Relaxed crystal structures

BaSrPrSbO6 (F-43m), relaxed in r2SCAN:
{"group": "F-43m", "cell": {"a": 8.587}, "sites": [["Ba", "4a", 0, 0, 0], ["Sr", "4b", 0.5, 0.5, 0.5], ["Pr", "4c", 0.25, 0.25, 0.25], ["Sb", "4d", 0.75, 0.75, 0.75], ["O", "24g", 0.5193, 0.25, 0.25]]}

BaPrZnSbO6 (R3), relaxed in r2SCAN:
{"group": "R3", "cell": {"a": 5.721, "c": 14.022}, "sites": [["Ba", "3a", 0, 0, 0.25], ["Pr", "3a", 0, 0, 0.764], ["Zn", "3a", 0, 0, 0.0014], ["Sb", "3a", 0, 0, 0.4973], ["O", "9b", 0.5374, 1.0003, 0.2401], ["O", "9b", 0.4305, 0.013, 0.7479]]}

BaPrInTiO6 (Pc), relaxed in r2SCAN:
{"group": "Pn", "cell": {"a": 5.713, "b": 5.785, "c": 8.07, "beta": 90.35}, "sites": [["Ba", "2a", 0.997, 0.7605, 0.25], ["Pr", "2a", 0.0129, 0.7041, 0.75], ["In", "2a", -0.0007, 0.2394, 0.001], ["Ti", "2a", 0.4982, 0.753, 0.0002], ["O", "2a", 0.0945, 0.2411, 0.2606], ["O", "2a", 0.6915, 0.0275, 0.0454], ["O", "2a", 0.7448, 0.5176, 0.0276], ["O", "2a", 0.9525, 0.2778, 0.7362], ["O", "2a", 0.2659, 0.5001, 0.964], ["O", "2a", 0.2203, 0.9475, 0.9523]]}

SrPrInSnO6 (Pc), relaxed in r2SCAN:
{"group": "Pn", "cell": {"a": 5.704, "b": 5.862, "c": 8.136, "beta": 89.99}, "sites": [["Sr", "2a", 0.99, 0.7893, 0.25], ["Pr", "2a", 0.0158, 0.6926, 0.7505], ["In", "2a", 0.0002, 0.244, 0], ["Sn", "2a", 0.4997, 0.7543, -0.0006], ["O", "2a", 0.1063, 0.2213, 0.2558], ["O", "2a", 0.6867, 0.0475, 0.0529], ["O", "2a", 0.7808, 0.5413, 0.046], ["O", "2a", 0.9156, 0.2864, 0.7438], ["O", "2a", 0.291, 0.4718, 0.9484], ["O", "2a", 0.2019, 0.9423, 0.9472]]}

BaPrZnSbO6 (Pc), relaxed in r2SCAN:
{"group": "Pn", "cell": {"a": 5.713, "b": 5.771, "c": 8.029, "beta": 90.04}, "sites": [["Ba", "2a", 0.998, 0.76, 0.25], ["Pr", "2a", 0.012, 0.7041, 0.7513], ["Zn", "2a", 0.0007, 0.2386, 0.0002], ["Sb", "2a", 0.4987, 0.7555, -0.0012], ["O", "2a", 0.0889, 0.2409, 0.2569], ["O", "2a", 0.6971, 0.0325, 0.0435], ["O", "2a", 0.7503, 0.5173, 0.0259], ["O", "2a", 0.955, 0.2775, 0.7432], ["O", "2a", 0.2647, 0.4999, 0.9666], ["O", "2a", 0.2193, 0.9555, 0.9546]]}

CaPrCdSbO6 (Pc), relaxed in r2SCAN:
{"group": "Pn", "cell": {"a": 5.613, "b": 5.897, "c": 8.084, "beta": 89.36}, "sites": [["Ca", "2a", 0.987, 0.8077, 0.25], ["Pr", "2a", 0.0218, 0.6892, 0.7568], ["Cd", "2a", 0.0049, 0.2457, 0.0032], ["Sb", "2a", 0.5037, 0.753, 0.0049], ["O", "2a", 0.1186, 0.1945, 0.2733], ["O", "2a", 0.6768, 0.0324, 0.0727], ["O", "2a", 0.7925, 0.571, 0.0562], ["O", "2a", 0.8858, 0.2989, 0.7354], ["O", "2a", 0.3305, 0.47, 0.9356], ["O", "2a", 0.214, 0.9293, 0.952]]}
